Relaxed structures: Fd-3m LaRh2(111) on P63/mmc Ru(0001)

1 cell of LaRh2(111) on 4 of Ru(0001), with [1-10] along [11-20]; the film is strained by +0.1% and +0.1% in the plane and +0.0% along its normal. The learned potential PET-MAD placed the film on the substrate, for up to three pairs of terminations. DFT then relaxed up to 6 Å on each side of the interface, with the rest of the substrate held and the rest of the film rigid, and the same atoms of each slab alone.

The interface (6 La, 12 Rh and 24 Ru atoms), relaxed in r2SCAN+rVV10:
42
Lattice="5.3983 0 0 -2.6992 4.6751 0 0 0 38.4" pbc="T T F"
Ru 0.001 1.557 6.687
Ru 2.7 1.557 6.687
Ru -1.349 3.895 6.687
Ru 1.35 3.895 6.687
Ru 1.35 0.779 8.739
Ru 4.049 0.779 8.739
Ru 0 3.117 8.739
Ru 2.699 3.117 8.739
Ru -0.001 1.557 10.89
Ru 2.699 1.557 10.89
Ru -1.35 3.895 10.89
Ru 1.349 3.895 10.89
Ru 1.348 0.787 13.021
Ru 4.034 0.787 13.027
Ru -0.01 3.121 13.009
Ru 2.691 3.113 13.021
Ru -0.001 1.536 15.133
Ru -1.379 3.913 15.133
Ru 1.367 3.908 15.133
Ru 2.696 1.56 15.177
Ru -0.009 3.121 17.104
Ru 4.109 0.745 17.267
Ru 1.287 0.753 17.274
Ru 2.691 3.186 17.274
Rh 2.712 1.558 19.341
La 0.021 3.116 19.781
Rh 1.352 0.774 21.476
Rh 4.074 0.776 21.477
Rh 2.715 3.133 21.475
La 0.014 3.121 23.085
Rh 0.007 0.007 23.677
La 2.711 1.564 24.185
Rh 0.015 1.564 25.86
Rh -1.337 3.902 25.857
Rh 1.369 3.896 25.864
La 2.711 1.56 27.499
Rh 0.014 3.118 28.119
La 0.014 0.002 28.493
Rh 2.725 0.026 30.239
Rh 1.388 2.325 30.236
Rh 4.046 2.331 30.245
La 0.019 0.012 31.688

The strained slab of Fd-3m LaRh2(111) alone (6 La and 12 Rh atoms), relaxed in r2SCAN+rVV10:
18
Lattice="5.3983 0 0 -2.6992 4.6751 0 0 0 25.6" pbc="T T F"
Rh 2.695 1.582 6.636
La -0.005 3.141 6.944
Rh 1.346 0.791 8.703
Rh 4.063 0.792 8.706
Rh 2.707 3.147 8.702
La 0.008 3.134 10.353
Rh -0.002 0.022 10.892
La 2.705 1.577 11.437
Rh 0.008 1.577 13.103
Rh -1.344 3.915 13.099
Rh 1.362 3.91 13.106
La 2.705 1.574 14.741
Rh 0.008 3.131 15.361
La 0.007 0.015 15.736
Rh 2.718 0.039 17.482
Rh 1.381 2.338 17.479
Rh 4.04 2.344 17.487
La 0.013 0.025 18.93

The interface (6 La, 12 Rh and 24 Ru atoms), relaxed in r2SCAN+rVV10:
42
Lattice="5.3983 0 0 -2.6992 4.6751 0 0 0 40.32" pbc="T T F"
Ru 0.001 1.557 7.402
Ru 2.7 1.557 7.402
Ru -1.349 3.895 7.402
Ru 1.35 3.895 7.402
Ru 1.35 0.779 9.454
Ru 4.049 0.779 9.454
Ru 0 3.117 9.454
Ru 2.699 3.117 9.454
Ru -0.001 1.557 11.605
Ru 2.699 1.557 11.605
Ru -1.35 3.895 11.605
Ru 1.349 3.895 11.605
Ru 1.346 0.777 13.732
Ru 4.043 0.781 13.745
Ru -0.011 3.122 13.734
Ru 2.697 3.119 13.732
Ru 0.013 1.562 15.848
Ru 2.688 1.563 15.85
Ru 1.351 3.882 15.848
Ru -1.354 3.896 15.883
Ru 1.346 0.762 17.94
Ru 4.056 0.776 17.87
Ru -0.014 3.122 17.928
Ru 2.71 3.126 17.94
La 4.006 0.779 20.532
Rh 1.339 0.793 22.135
Rh -0.004 3.107 22.146
Rh 2.681 3.115 22.14
La 4.044 0.785 23.753
Rh -1.352 3.903 24.27
La 1.35 2.342 24.845
Rh 2.692 0.004 26.465
Rh 5.393 0.006 26.469
Rh -1.349 2.344 26.472
La 1.35 2.337 28.141
Rh 4.048 0.781 28.668
La -1.349 3.895 29.276
Rh -0.013 1.548 30.871
Rh 2.712 1.553 30.877
Rh 1.353 3.913 30.869
La -1.348 3.895 32.676
Rh 1.344 2.347 32.905

The strained slab of Fd-3m LaRh2(111) alone (6 La and 12 Rh atoms), relaxed in r2SCAN+rVV10:
18
Lattice="5.3983 0 0 -2.6992 4.6751 0 0 0 25.6" pbc="T T F"
La 3.938 1.355 6.664
Rh -0.027 3.203 8.064
Rh 2.621 3.248 8.123
Rh 1.331 0.888 8.194
La 4.024 0.804 9.838
Rh -1.364 3.915 10.285
La 1.341 2.353 10.883
Rh -0.001 0.019 12.491
Rh 2.697 0.018 12.487
Rh -1.344 2.358 12.494
La 1.354 2.351 14.164
Rh 4.053 0.795 14.69
La -1.344 3.909 15.299
Rh -0.009 1.562 16.893
Rh 2.717 1.567 16.899
Rh 1.358 3.927 16.891
La -1.343 3.908 18.699
Rh 1.349 2.36 18.927
